Relaxed point defects in BaTi5O11 (P21/c)

Each is one defect in a periodic cell, named by the atoms that it adds and removes. Nearby atoms may have rearranged, and its site needn't be the most stable one. Unless it was free, the lattice is the bulk crystal's, which may come from another functional.

Y in place of one Ti atom (Ba8O88Ti39Y, charge +2, atomic moments summing to 0.8 μB), loosely relaxed in r2SCAN:
136
Lattice="-6.4276 0 7.581 -8.6621 0 -7.5854 0 -14.0913 0" pbc="T T T"
Ti -9.498 -2.24 -6.393
O -8.147 -1.021 -6.33
Ti -8.113 -9.544 -6.147
O -7.807 -5.751 -5.894
Ba -9.896 -12.938 -5.842
O -6.621 -10.687 -5.729
Ti -6.571 -7.248 -5.364
O -10.675 -1.437 -5.037
O -9.272 -10.483 -4.773
O -8.998 -3.358 -4.785
O -7.476 -13.068 -4.599
O -7.599 -8.408 -4.352
O -5.918 -1.22 -4.441
Ti -7.495 -4.512 -4.332
Ti -6.25 -11.823 -4.212
O -5.982 -5.814 -4.059
O -4.423 -10.6 -3.831
O -11.785 -3.479 -3.78
O -10.232 -8.432 -3.558
Ti -9.96 -2.282 -3.406
O -10.28 -12.907 -3.169
Ti -8.711 -9.65 -3.205
O -8.545 -5.515 -3.141
O -8.72 -1.045 -3.001
O -6.788 -3.602 -2.882
O -7.181 -10.765 -2.814
O -11.562 -6.054 -2.673
O -5.494 -12.682 -2.589
Ti -12.719 -4.721 -2.629
Ti -5.085 -4.747 -2.628
O -3.829 -6.066 -2.526
Ti -11.353 -11.686 -2.358
Ti -3.776 -11.645 -2.371
Ba -13.293 -8.218 -2.104
O -11.078 -1.288 -2.095
O -3.526 -1.275 -2.093
Ba -5.584 -8.229 -1.991
Y -9.725 -6.88 -1.994
O -9.902 -10.461 -1.868
O -2.299 -10.463 -1.92
O -9.597 -3.388 -1.867
Ti -9.636 -13.98 -1.77
Ti -2.086 -13.964 -1.792
Ba -6.27 -1.193 -1.762
O -8.341 -8.559 -1.576
Ti -8.052 -4.487 -1.422
O -8.037 -13.1 -1.287
O -6.307 -5.554 -1.266
Ti -6.642 -11.932 -1.212
O -13.936 -5.595 -1.238
O -12.525 -10.704 -0.976
O -4.969 -10.747 -0.977
O -12.273 -3.678 -0.971
O -4.654 -3.653 -0.995
O -3.163 -8.105 -0.782
O -10.795 -12.736 -0.677
O -3.213 -12.726 -0.682
O -1.6 -5.879 -0.646
Ti -10.775 -2.453 -0.549
Ti -3.223 -2.421 -0.544
O -8.898 -5.664 -0.437
Ti -9.064 -9.743 -0.262
Ti -1.906 -9.318 -0.344
O -11.427 -7.03 -0.305
O -9.248 -1.215 -0.222
O -1.678 -1.216 -0.227
O -0.083 -10.515 -0.047
O -14.996 -3.567 0.01
O -7.329 -3.403 -0.018
O -7.566 -10.703 0.084
O -13.41 -12.857 0.196
O -5.802 -12.919 0.187
Ti -5.613 -4.746 0.332
Ti -13.46 -4.609 0.304
Ti -11.872 -11.669 0.507
Ti -4.259 -11.68 0.52
O -5.987 -8.203 0.637
O -11.759 -6.132 0.635
O -11.857 -1.385 0.647
O -13.556 -8.196 0.702
O -4.309 -1.379 0.657
O -4.371 -5.987 0.786
O -10.083 -3.368 0.944
O -10.367 -10.49 0.956
O -2.808 -10.476 0.95
O -2.555 -3.365 0.958
Ti -8.334 -2.272 1.144
O -8.767 -8.551 1.164
O -1.195 -8.515 1.255
O -7.052 -0.981 1.307
Ti -6.84 -9.466 1.599
O -6.745 -5.71 1.649
Ba -8.802 -12.961 1.772
O -5.44 -10.685 1.847
O -12.703 -3.711 1.836
Ti -12.973 -0.156 1.758
Ti -5.443 -0.137 1.77
O -5.237 -3.629 1.917
Ti -5.291 -7.096 2.021
Ba -1.941 -5.858 2.005
O -11.564 -12.82 2.063
O -3.997 -12.818 2.072
Ba -9.443 -5.862 2.145
Ti -11.289 -2.471 2.32
Ti -3.756 -2.442 2.338
O -11.308 -8.071 2.469
O -3.728 -8.06 2.5
Ti -9.984 -9.32 2.593
Ti -2.446 -9.35 2.62
O -9.582 -1.439 2.553
O -8.188 -10.429 2.823
O -7.934 -3.38 2.793
O -6.355 -13.038 2.98
O -6.447 -8.431 3.138
Ti -6.413 -4.527 3.164
O -4.777 -1.178 3.166
Ti -5.106 -11.821 3.399
O -5.001 -5.826 3.533
O -3.309 -10.638 3.749
O -10.614 -3.509 3.786
O -9.089 -8.294 3.982
Ti -8.857 -2.26 4.138
O -9.173 -12.905 4.399
Ti -7.61 -9.589 4.378
O -7.563 -5.661 4.438
O -7.604 -1.031 4.561
O -6.051 -10.702 4.737
O -5.824 -3.657 4.729
O -4.409 -12.655 5.018
Ti -8.679 -6.955 5.555
O -8.472 -3.382 5.713
Ba -5.183 -1.155 5.817
O -7.255 -8.348 5.863
Ti -7.093 -4.622 6.001
O -6.933 -13.064 6.284
Ti -5.624 -11.806 6.395

Cr in place of one Ti atom (Ba8CrO88Ti39, charge +2), loosely relaxed in r2SCAN:
136
Lattice="-6.4276 0 7.581 -8.6621 0 -7.5854 0 -14.0913 0" pbc="T T T"
Ti -9.496 -2.278 -6.405
O -8.185 -0.997 -6.301
Ti -8.089 -9.523 -6.169
O -7.789 -5.72 -6.004
Ba -9.919 -12.927 -5.84
O -6.609 -10.684 -5.746
Ti -6.491 -7.256 -5.434
O -10.726 -1.47 -4.989
O -9.269 -10.413 -4.787
O -9.05 -3.398 -4.774
O -7.475 -13.045 -4.59
O -7.529 -8.388 -4.448
O -5.954 -1.234 -4.441
Ti -7.605 -4.608 -4.338
Ti -6.221 -11.806 -4.185
O -6.028 -5.794 -4.077
O -4.41 -10.589 -3.842
O -11.811 -3.511 -3.717
O -10.17 -8.273 -3.592
Ti -9.986 -2.286 -3.402
O -10.301 -12.914 -3.185
Ti -8.683 -9.575 -3.202
O -8.657 -5.672 -3.193
O -8.739 -1.063 -2.988
O -6.934 -3.676 -2.869
O -7.147 -10.685 -2.846
O -5.508 -12.63 -2.578
Ti -12.681 -4.778 -2.634
Ti -5.14 -4.755 -2.603
O -3.84 -6.027 -2.519
Ti -11.339 -11.647 -2.355
Ti -3.753 -11.624 -2.359
O -11.385 -6.034 -2.439
O -11.094 -1.298 -2.065
O -3.556 -1.279 -2.077
O -9.819 -10.46 -1.952
O -2.276 -10.438 -1.955
Ba -13.126 -8.242 -2.044
Ba -5.578 -8.22 -2.015
Ti -9.783 -6.963 -2.036
Ti -2.107 -13.951 -1.76
Ti -9.646 -13.94 -1.793
O -9.628 -3.425 -1.841
Ba -6.31 -1.157 -1.768
O -8.337 -8.346 -1.729
Ti -8.128 -4.59 -1.456
O -8.051 -13.072 -1.307
Ti -6.718 -11.817 -1.184
O -6.367 -5.582 -1.239
O -12.503 -10.714 -0.984
O -4.959 -10.714 -0.979
O -13.885 -5.563 -1.028
O -4.737 -3.646 -0.965
O -10.684 -8.1 -0.799
O -3.14 -8.082 -0.798
O -12.321 -3.702 -0.811
O -10.776 -12.719 -0.686
O -3.225 -12.709 -0.677
O -9.105 -5.89 -0.652
O -1.578 -5.863 -0.617
Ti -10.71 -2.391 -0.513
Ti -3.268 -2.42 -0.503
Ti -9.423 -9.33 -0.356
Ti -1.898 -9.32 -0.39
O -9.24 -1.229 -0.192
O -1.737 -1.205 -0.197
O -7.618 -10.531 -0.05
O -7.475 -3.567 0.032
O -15.063 -3.488 0.014
O -13.398 -12.862 0.194
O -5.855 -12.864 0.201
Cr -13.045 -4.826 0.367
Ti -5.643 -4.767 0.39
Ti -11.853 -11.647 0.529
Ti -4.304 -11.644 0.526
O -13.493 -8.189 0.642
O -5.959 -8.22 0.621
O -11.875 -5.878 0.645
O -11.866 -1.396 0.663
O -4.346 -1.387 0.69
O -4.405 -5.993 0.805
O -2.818 -10.443 0.95
O -10.363 -10.449 0.951
O -10.103 -3.396 0.973
O -2.611 -3.374 0.98
O -8.717 -8.496 1.213
O -1.171 -8.497 1.214
Ti -8.326 -2.329 1.215
O -7.057 -1.025 1.304
Ti -6.964 -9.523 1.442
Ba -8.802 -12.935 1.742
O -12.819 -3.709 1.74
O -5.486 -10.684 1.836
O -6.743 -5.765 1.752
Ti -13.023 -0.128 1.769
Ti -5.464 -0.118 1.788
Ti -5.32 -7.197 2.02
Ba -1.978 -5.895 2.008
O -5.271 -3.657 1.97
O -11.56 -12.817 2.064
O -4.017 -12.812 2.07
Ba -9.467 -5.893 2.071
Ti -11.281 -2.439 2.328
O -11.247 -8.028 2.43
Ti -3.807 -2.455 2.364
O -3.708 -8.059 2.501
Ti -9.941 -9.326 2.611
Ti -2.393 -9.325 2.593
O -9.604 -1.461 2.57
O -8.177 -10.416 2.806
O -7.926 -3.398 2.854
O -6.367 -13.028 2.992
O -6.435 -8.422 3.114
O -4.817 -1.179 3.185
Ti -6.448 -4.597 3.279
Ti -5.114 -11.792 3.391
O -4.897 -5.827 3.647
O -3.277 -10.601 3.745
O -10.711 -3.495 3.806
O -9.074 -8.266 3.981
Ti -8.877 -2.261 4.205
Ti -7.524 -9.497 4.327
O -9.181 -12.915 4.408
O -7.533 -5.657 4.472
O -7.619 -1.053 4.596
O -6.032 -10.68 4.739
O -5.774 -3.706 4.832
O -4.399 -12.633 5.003
Ti -8.655 -6.913 5.559
O -8.513 -3.401 5.738
O -7.222 -8.315 5.849
Ba -5.187 -1.156 5.863
Ti -7.055 -4.519 6.166
O -6.934 -13.069 6.287
Ti -5.613 -11.814 6.391
O -6.49 -10.511 7.518

Cr in place of one Ti atom (Ba8CrO88Ti39, charge -2, atomic moments summing to 1.8 μB), loosely relaxed in r2SCAN:
136
Lattice="-6.4276 0 7.581 -8.6621 0 -7.5854 0 -14.0913 0" pbc="T T T"
Ti -9.479 -2.283 -6.394
O -8.163 -1.018 -6.287
Ti -8.056 -9.524 -6.144
O -7.88 -5.763 -5.863
Ba -9.894 -12.924 -5.838
O -6.607 -10.688 -5.745
Ti -6.429 -7.174 -5.563
O -10.706 -1.449 -5.012
O -9.278 -10.422 -4.783
O -9.065 -3.404 -4.748
O -7.471 -13.032 -4.597
O -7.542 -8.423 -4.473
O -5.923 -1.179 -4.412
Ti -7.568 -4.597 -4.323
Ti -6.192 -11.813 -4.21
O -6.033 -5.825 -3.992
O -4.391 -10.604 -3.841
O -11.817 -3.493 -3.754
O -10.175 -8.271 -3.599
Ti -9.981 -2.272 -3.407
Ti -8.628 -9.494 -3.258
O -10.301 -12.92 -3.184
O -8.66 -5.666 -3.121
O -8.733 -1.061 -2.992
O -7.134 -10.682 -2.847
O -6.93 -3.662 -2.809
O -5.496 -12.638 -2.579
Ti -12.696 -4.77 -2.605
Ti -5.151 -4.763 -2.598
O -11.379 -6.034 -2.494
O -3.837 -6.031 -2.496
Ti -3.742 -11.644 -2.35
Ti -11.301 -11.619 -2.301
Ba -13.117 -8.225 -2.053
Ba -5.566 -8.212 -2.056
O -11.095 -1.287 -2.071
O -3.546 -1.278 -2.07
O -9.801 -10.455 -1.967
O -2.267 -10.444 -1.961
Ti -9.767 -6.933 -2.025
Ti -2.066 -13.953 -1.755
Ti -9.682 -13.938 -1.769
O -9.609 -3.406 -1.842
O -8.325 -8.324 -1.74
Ba -6.312 -1.157 -1.748
Ti -8.132 -4.581 -1.443
O -8.043 -13.069 -1.31
Ti -6.729 -11.803 -1.217
O -13.921 -5.596 -1.221
O -6.376 -5.596 -1.218
O -12.504 -10.712 -1.022
O -4.948 -10.705 -0.991
O -12.279 -3.644 -0.955
O -4.737 -3.641 -0.955
O -10.689 -8.113 -0.817
O -3.145 -8.11 -0.811
O -10.762 -12.73 -0.705
O -3.212 -12.708 -0.682
O -9.133 -5.874 -0.617
O -1.591 -5.874 -0.62
Ti -10.781 -2.453 -0.532
Ti -3.245 -2.443 -0.534
Ti -9.45 -9.358 -0.376
Ti -1.876 -9.317 -0.378
O -9.246 -1.229 -0.197
O -1.7 -1.216 -0.199
O -7.611 -10.536 -0.056
O -0.068 -10.526 -0.052
O -15.026 -3.555 0.036
O -7.484 -3.552 0.038
O -13.377 -12.873 0.194
O -5.843 -12.867 0.186
Ti -13.208 -4.771 0.377
Ti -5.657 -4.775 0.385
Ti -4.316 -11.635 0.525
Cr -11.877 -11.658 0.552
O -13.5 -8.214 0.609
O -5.952 -8.214 0.605
O -11.871 -1.385 0.672
O -4.33 -1.379 0.669
O -11.941 -5.983 0.8
O -4.391 -5.982 0.801
O -2.808 -10.451 0.947
O -10.35 -10.433 0.946
O -10.141 -3.388 0.982
O -2.597 -3.379 0.981
O -8.716 -8.499 1.2
O -1.17 -8.494 1.213
Ti -8.37 -2.279 1.192
O -7.053 -1.01 1.293
Ti -6.952 -9.505 1.434
Ba -8.825 -12.909 1.715
O -6.762 -5.762 1.722
O -5.48 -10.685 1.827
Ti -12.977 -0.11 1.764
Ti -5.452 -0.115 1.765
O -12.823 -3.646 1.946
O -5.276 -3.643 1.949
Ti -5.318 -7.174 2.029
Ba -1.975 -5.889 2.044
O -11.534 -12.825 2.087
O -3.997 -12.81 2.056
Ba -9.51 -5.89 2.052
Ti -11.348 -2.47 2.347
Ti -3.797 -2.459 2.349
O -11.251 -8.058 2.488
O -3.709 -8.064 2.49
Ti -9.945 -9.348 2.571
Ti -2.392 -9.341 2.603
O -9.593 -1.448 2.573
O -8.162 -10.429 2.793
O -7.948 -3.398 2.841
O -6.365 -13.02 2.97
O -6.428 -8.423 3.099
O -4.809 -1.172 3.17
Ti -6.449 -4.583 3.254
Ti -5.091 -11.811 3.413
O -4.913 -5.825 3.591
O -3.279 -10.602 3.745
O -10.692 -3.495 3.828
O -9.053 -8.264 3.98
Ti -8.877 -2.265 4.178
Ti -7.536 -9.508 4.322
O -9.153 -12.916 4.405
O -7.547 -5.665 4.46
O -7.602 -1.059 4.598
O -6.021 -10.684 4.733
O -5.812 -3.662 4.775
O -4.392 -12.655 4.989
Ti -8.65 -6.928 5.542
O -8.49 -3.399 5.738
O -7.207 -8.327 5.847
Ba -5.177 -1.154 5.844
Ti -7.023 -4.582 6.135
O -6.909 -13.071 6.285
Ti -5.556 -11.792 6.411

Cr in place of one Ti atom (Ba8CrO88Ti39, charge -1, atomic moments summing to 2.7 μB), loosely relaxed in r2SCAN:
136
Lattice="-6.4276 0 7.581 -8.6621 0 -7.5854 0 -14.0913 0" pbc="T T T"
Ti -9.476 -2.276 -6.394
O -8.162 -1.018 -6.291
Ti -8.054 -9.528 -6.144
O -7.877 -5.764 -5.861
Ba -9.897 -12.925 -5.828
O -6.609 -10.687 -5.745
Ti -6.429 -7.176 -5.565
O -10.702 -1.456 -5.011
O -9.281 -10.418 -4.782
O -9.06 -3.404 -4.746
O -7.466 -13.036 -4.597
O -7.545 -8.42 -4.471
O -5.916 -1.175 -4.413
Ti -7.578 -4.598 -4.322
Ti -6.191 -11.812 -4.21
O -6.03 -5.817 -3.993
O -4.39 -10.604 -3.844
O -11.821 -3.497 -3.753
O -10.176 -8.273 -3.598
Ti -9.974 -2.265 -3.401
Ti -8.622 -9.495 -3.258
O -10.306 -12.922 -3.18
O -8.655 -5.664 -3.121
O -8.733 -1.058 -2.994
O -7.137 -10.68 -2.847
O -6.925 -3.667 -2.812
O -5.499 -12.634 -2.579
Ti -12.693 -4.772 -2.606
Ti -5.153 -4.763 -2.605
O -11.377 -6.035 -2.5
O -3.835 -6.031 -2.498
Ti -3.738 -11.635 -2.355
Ti -11.304 -11.614 -2.307
Ba -5.57 -8.212 -2.051
O -11.09 -1.287 -2.069
O -3.541 -1.28 -2.068
O -9.802 -10.455 -1.968
O -2.267 -10.444 -1.961
Ba -13.119 -8.225 -2.046
Ti -9.773 -6.941 -2.021
Ti -9.69 -13.93 -1.762
Ti -2.064 -13.949 -1.757
O -9.607 -3.407 -1.84
Ba -6.313 -1.155 -1.756
O -8.327 -8.322 -1.743
Ti -8.135 -4.583 -1.441
O -8.044 -13.071 -1.306
Ti -6.731 -11.812 -1.218
O -13.919 -5.591 -1.221
O -6.371 -5.59 -1.218
O -12.505 -10.713 -1.023
O -4.949 -10.709 -0.988
O -12.274 -3.647 -0.955
O -4.732 -3.642 -0.952
O -10.683 -8.108 -0.816
O -3.135 -8.104 -0.811
O -10.762 -12.732 -0.704
O -3.214 -12.709 -0.682
O -9.129 -5.879 -0.619
O -1.586 -5.878 -0.623
Ti -10.782 -2.455 -0.531
Ti -3.247 -2.44 -0.53
Ti -9.45 -9.367 -0.378
Ti -1.872 -9.326 -0.379
O -9.242 -1.238 -0.197
O -1.698 -1.222 -0.199
O -7.612 -10.532 -0.06
O -0.069 -10.519 -0.058
O -15.027 -3.559 0.042
O -7.482 -3.559 0.046
O -13.379 -12.87 0.194
O -5.843 -12.866 0.186
Ti -13.208 -4.765 0.38
Ti -5.658 -4.763 0.386
Ti -4.311 -11.64 0.523
Cr -11.876 -11.656 0.552
O -13.503 -8.211 0.612
O -5.957 -8.212 0.609
O -11.867 -1.387 0.672
O -4.328 -1.377 0.67
O -11.949 -5.986 0.799
O -4.403 -5.986 0.802
O -2.812 -10.451 0.945
O -10.352 -10.43 0.945
O -10.137 -3.387 0.981
O -2.595 -3.375 0.979
O -8.719 -8.504 1.201
O -1.175 -8.499 1.213
Ti -8.369 -2.278 1.189
O -7.049 -1.013 1.291
Ti -6.953 -9.51 1.428
Ba -8.831 -12.911 1.717
O -6.759 -5.763 1.723
O -5.482 -10.684 1.826
Ti -12.975 -0.108 1.761
Ti -5.452 -0.115 1.763
O -12.823 -3.644 1.946
O -5.279 -3.64 1.949
Ti -5.312 -7.174 2.027
Ba -9.511 -5.893 2.042
Ba -1.971 -5.889 2.039
O -11.538 -12.826 2.086
O -4.002 -12.809 2.057
Ti -11.352 -2.471 2.347
Ti -3.798 -2.465 2.353
O -11.254 -8.056 2.494
O -3.711 -8.063 2.491
Ti -9.947 -9.345 2.568
Ti -2.39 -9.338 2.606
O -9.587 -1.458 2.572
O -8.166 -10.424 2.797
O -7.945 -3.402 2.843
O -6.36 -13.026 2.971
O -6.433 -8.421 3.102
O -4.8 -1.168 3.167
Ti -6.458 -4.589 3.258
Ti -5.097 -11.806 3.408
O -4.916 -5.822 3.59
O -3.277 -10.606 3.739
O -10.695 -3.492 3.835
O -9.052 -8.266 3.981
Ti -8.875 -2.268 4.181
Ti -7.528 -9.5 4.317
O -9.158 -12.919 4.407
O -7.542 -5.665 4.46
O -7.608 -1.057 4.596
O -6.025 -10.681 4.73
O -5.807 -3.669 4.771
O -4.397 -12.648 4.987
Ti -8.66 -6.931 5.545
O -8.491 -3.401 5.74
O -7.211 -8.325 5.847
Ba -5.172 -1.148 5.841
Ti -7.024 -4.58 6.14
O -6.911 -13.07 6.286
Ti -5.555 -11.793 6.411

Cr in place of one Ti atom (Ba8CrO88Ti39, charge +1, atomic moments summing to 0.9 μB), loosely relaxed in r2SCAN:
136
Lattice="-6.4276 0 7.581 -8.6621 0 -7.5854 0 -14.0913 0" pbc="T T T"
Ti -9.487 -2.283 -6.4
O -8.176 -1.004 -6.299
Ti -8.092 -9.527 -6.172
O -7.815 -5.735 -5.948
Ba -9.918 -12.937 -5.836
O -6.613 -10.685 -5.748
Ti -6.516 -7.239 -5.436
O -10.717 -1.463 -5.001
O -9.275 -10.422 -4.788
O -9.057 -3.398 -4.759
O -7.478 -13.043 -4.595
O -7.543 -8.396 -4.452
O -5.948 -1.212 -4.43
Ti -7.585 -4.585 -4.349
Ti -6.228 -11.811 -4.189
O -6.026 -5.812 -4.046
O -4.411 -10.587 -3.844
O -11.82 -3.485 -3.719
O -10.173 -8.279 -3.599
Ti -10.003 -2.287 -3.402
O -10.301 -12.925 -3.175
Ti -8.689 -9.576 -3.207
O -8.652 -5.673 -3.171
O -8.746 -1.063 -2.984
O -6.923 -3.67 -2.851
O -7.151 -10.686 -2.848
O -5.511 -12.631 -2.581
Ti -12.699 -4.78 -2.6
Ti -5.146 -4.761 -2.603
O -11.376 -6.033 -2.483
O -3.836 -6.029 -2.513
Ti -11.337 -11.656 -2.36
Ti -3.756 -11.624 -2.363
O -11.099 -1.296 -2.063
O -3.552 -1.289 -2.077
O -9.823 -10.46 -1.951
O -2.279 -10.442 -1.959
Ba -13.135 -8.218 -2.04
Ba -5.578 -8.212 -2.021
Ti -9.778 -6.942 -2.05
Ti -9.645 -13.965 -1.772
Ti -2.108 -13.965 -1.77
O -9.627 -3.421 -1.844
Ba -6.307 -1.164 -1.759
O -8.34 -8.346 -1.735
Ti -8.131 -4.588 -1.461
O -8.053 -13.075 -1.301
Ti -6.722 -11.817 -1.185
O -6.371 -5.587 -1.235
O -13.879 -5.555 -1.139
O -12.509 -10.713 -0.99
O -4.961 -10.714 -0.983
O -4.731 -3.651 -0.961
O -12.312 -3.684 -0.866
O -10.69 -8.093 -0.808
O -3.144 -8.088 -0.8
O -10.777 -12.716 -0.681
O -3.227 -12.711 -0.682
O -9.118 -5.885 -0.649
O -1.583 -5.865 -0.616
Ti -10.764 -2.434 -0.517
Ti -3.251 -2.44 -0.518
Ti -9.435 -9.316 -0.364
Ti -1.901 -9.32 -0.397
O -9.248 -1.238 -0.198
O -1.719 -1.218 -0.2
O -7.618 -10.529 -0.053
O -7.483 -3.566 0.029
O -15.033 -3.524 0.043
O -13.404 -12.86 0.189
O -5.855 -12.865 0.194
Cr -13.071 -4.828 0.387
Ti -5.656 -4.77 0.388
Ti -11.854 -11.641 0.521
Ti -4.302 -11.646 0.521
O -13.502 -8.196 0.643
O -5.962 -8.217 0.621
O -11.917 -5.899 0.667
O -11.864 -1.374 0.67
O -4.338 -1.384 0.673
O -4.407 -5.993 0.806
O -10.37 -10.444 0.945
O -2.82 -10.447 0.945
O -10.123 -3.398 0.972
O -2.602 -3.377 0.983
O -8.721 -8.492 1.21
O -1.177 -8.502 1.212
Ti -8.351 -2.311 1.199
O -7.055 -1.025 1.294
Ti -6.963 -9.519 1.439
Ba -8.802 -12.94 1.743
O -6.753 -5.766 1.735
O -5.488 -10.686 1.834
O -12.808 -3.691 1.831
Ti -13.005 -0.13 1.759
Ti -5.456 -0.132 1.768
Ti -5.322 -7.182 2.026
Ba -1.966 -5.888 2.022
O -5.273 -3.653 1.957
O -11.559 -12.81 2.059
O -4.014 -12.811 2.062
Ba -9.48 -5.888 2.06
Ti -11.32 -2.458 2.334
O -11.261 -8.028 2.432
Ti -3.803 -2.468 2.364
O -3.713 -8.061 2.499
Ti -9.954 -9.314 2.605
Ti -2.399 -9.328 2.593
O -9.598 -1.472 2.568
O -8.18 -10.417 2.8
O -7.939 -3.412 2.841
O -6.367 -13.035 2.982
O -6.44 -8.423 3.113
O -4.813 -1.176 3.173
Ti -6.449 -4.595 3.275
Ti -5.12 -11.803 3.386
O -4.909 -5.826 3.627
O -3.277 -10.607 3.741
O -10.704 -3.496 3.819
O -9.078 -8.267 3.977
Ti -8.874 -2.287 4.194
Ti -7.529 -9.498 4.318
O -9.185 -12.918 4.404
O -7.532 -5.666 4.472
O -7.625 -1.055 4.587
O -6.038 -10.686 4.731
O -5.8 -3.676 4.792
O -4.399 -12.641 4.999
Ti -8.653 -6.905 5.558
O -8.487 -3.404 5.742
O -7.226 -8.32 5.847
Ba -5.19 -1.177 5.85
Ti -7.006 -4.55 6.178
O -6.936 -13.075 6.28
Ti -5.615 -11.816 6.384
O -6.494 -10.52 7.515

Cr in place of one Ti atom (Ba8CrO88Ti39, atomic moments summing to 1.9 μB), loosely relaxed in r2SCAN:
136
Lattice="-6.4276 0 7.581 -8.6621 0 -7.5854 0 -14.0913 0" pbc="T T T"
Ti -9.49 -2.276 -6.401
O -8.174 -1.004 -6.288
Ti -8.071 -9.509 -6.15
O -7.874 -5.781 -5.86
Ba -9.908 -12.929 -5.829
O -6.598 -10.689 -5.746
Ti -6.463 -7.179 -5.535
O -10.71 -1.457 -5.008
O -9.278 -10.427 -4.778
O -9.07 -3.401 -4.746
O -7.471 -13.038 -4.596
O -7.544 -8.417 -4.477
Ti -7.58 -4.58 -4.354
O -5.935 -1.189 -4.424
Ti -6.216 -11.818 -4.184
O -6.026 -5.812 -4.016
O -4.395 -10.591 -3.841
O -11.82 -3.491 -3.735
O -10.171 -8.277 -3.599
Ti -9.998 -2.275 -3.406
O -10.293 -12.931 -3.168
Ti -8.644 -9.526 -3.248
O -8.66 -5.674 -3.13
O -8.741 -1.056 -2.989
O -7.141 -10.688 -2.845
O -6.925 -3.671 -2.83
O -5.501 -12.634 -2.578
Ti -12.687 -4.757 -2.564
Ti -5.158 -4.767 -2.609
O -11.38 -6.04 -2.502
O -3.836 -6.029 -2.495
Ti -11.299 -11.644 -2.358
Ti -3.743 -11.619 -2.358
O -11.094 -1.292 -2.062
O -3.547 -1.284 -2.068
O -9.808 -10.451 -1.961
O -2.269 -10.445 -1.951
Ba -13.122 -8.199 -2.04
Ba -5.577 -8.208 -2.036
Ti -9.77 -6.922 -2.047
Ti -2.105 -13.967 -1.768
O -9.605 -3.407 -1.847
Ba -6.303 -1.164 -1.759
Ti -9.645 -13.976 -1.749
O -8.33 -8.33 -1.734
Ti -8.134 -4.585 -1.461
O -8.043 -13.078 -1.296
Ti -6.72 -11.815 -1.188
O -13.913 -5.559 -1.159
O -6.37 -5.59 -1.226
O -12.497 -10.715 -0.984
O -4.95 -10.714 -0.982
O -4.735 -3.642 -0.955
O -12.261 -3.674 -0.94
O -10.685 -8.098 -0.805
O -3.139 -8.096 -0.799
O -10.762 -12.714 -0.674
O -3.219 -12.711 -0.676
O -9.124 -5.879 -0.634
O -1.589 -5.866 -0.607
Ti -10.811 -2.488 -0.541
Ti -3.248 -2.455 -0.536
Ti -9.432 -9.316 -0.389
Ti -1.885 -9.321 -0.39
O -9.244 -1.233 -0.202
O -1.705 -1.223 -0.2
O -7.603 -10.534 -0.051
O -0.061 -10.532 -0.051
O -7.483 -3.563 0.039
O -15.001 -3.537 0.051
O -13.39 -12.865 0.192
O -5.845 -12.866 0.197
Cr -13.214 -4.783 0.416
Ti -5.666 -4.767 0.388
Ti -11.845 -11.633 0.529
Ti -4.297 -11.643 0.53
O -13.495 -8.216 0.613
O -5.959 -8.211 0.622
O -11.876 -1.383 0.668
O -4.33 -1.383 0.677
O -4.409 -5.987 0.809
O -11.983 -5.931 0.772
O -10.357 -10.446 0.944
O -2.813 -10.449 0.949
O -10.138 -3.386 0.975
O -2.593 -3.376 0.98
O -8.715 -8.498 1.209
O -1.168 -8.503 1.217
Ti -8.371 -2.286 1.172
O -7.05 -1.019 1.3
Ti -6.955 -9.511 1.434
Ba -8.791 -12.931 1.749
O -6.76 -5.762 1.728
Ti -12.994 -0.126 1.748
O -5.48 -10.686 1.838
Ti -5.447 -0.131 1.765
O -12.855 -3.659 1.893
Ti -5.313 -7.167 2.036
Ba -9.528 -5.876 2.021
Ba -1.969 -5.883 2.046
O -5.276 -3.649 1.954
O -11.545 -12.813 2.062
O -4.002 -12.811 2.066
Ti -11.338 -2.459 2.338
Ti -3.807 -2.472 2.355
O -3.709 -8.061 2.496
O -11.25 -8.04 2.456
Ti -9.94 -9.311 2.598
Ti -2.392 -9.327 2.599
O -9.602 -1.465 2.57
O -8.166 -10.417 2.806
O -7.946 -3.408 2.841
O -6.356 -13.034 2.987
O -6.433 -8.424 3.119
O -4.803 -1.174 3.174
Ti -6.449 -4.602 3.275
Ti -5.105 -11.807 3.397
O -4.923 -5.829 3.615
O -3.271 -10.606 3.742
O -10.707 -3.492 3.824
O -9.064 -8.268 3.988
Ti -8.87 -2.295 4.175
Ti -7.518 -9.494 4.319
O -9.175 -12.918 4.407
O -7.536 -5.665 4.48
O -7.626 -1.058 4.587
O -6.029 -10.687 4.738
O -5.807 -3.669 4.784
O -4.386 -12.635 5.005
Ti -8.656 -6.906 5.561
O -8.489 -3.403 5.746
Ba -5.188 -1.171 5.839
O -7.216 -8.322 5.856
Ti -7.001 -4.572 6.172
O -6.927 -13.077 6.28
Ti -5.61 -11.81 6.391
